Relaxed surfaces of GeAs4Se7 (P-3m1)

Miller indices refer to the conventional cell with roughly a = 3.8 Å, c = 23.0 Å. A slab's termination, or an adsorbate's site, needn't be the most stable one. Unless it was free, the lattice is the bulk crystal's, which may come from another functional.

A (0001) slab (4 As, 1 Ge and 7 Se atoms), relaxed in r2SCAN+rVV10 with the first 6 atoms held:
12
Lattice="3.8036 0 0 -1.9018 3.294 0 0 0 32.6925" pbc="T T F"
As 1.902 1.098 11.874
Se 0 2.196 13.336
Se 0 0 16.003
As 1.902 1.098 17.447
Se 0 2.196 19.207
Ge 0 0 20.873
Se 1.902 1.098 6.968
As 0 2.196 8.403
Se 0 0 10.149
Se 1.902 1.098 22.51
As 0 2.196 24.293
Se 0 0 25.705

A (0001) slab (8 As, 2 Ge and 14 Se atoms), relaxed in r2SCAN+rVV10 with the first 13 atoms held:
24
Lattice="3.8036 0 0 -1.9018 3.294 0 0 0 54.1515" pbc="T T F"
Se 0 0 16.003
As 1.902 1.098 17.447
Se 0 2.196 19.207
Ge 0 0 20.873
Se 1.902 1.098 22.538
As 0 2.196 24.298
Se 0 0 25.742
Se 1.902 1.098 28.409
As 0 2.196 29.871
Se 0 0 31.602
As 1.902 1.098 33.334
Se 0 2.196 34.795
Se 0 0 37.462
Se 1.902 1.098 6.68
As 0 2.196 8.119
Se 0 0 9.862
As 1.902 1.098 11.59
Se 0 2.196 13.044
As 1.902 1.098 38.892
Se 0 2.196 40.662
Ge 0 0 42.318
Se 1.902 1.098 43.956
As 0 2.196 45.739
Se 0 0 47.151
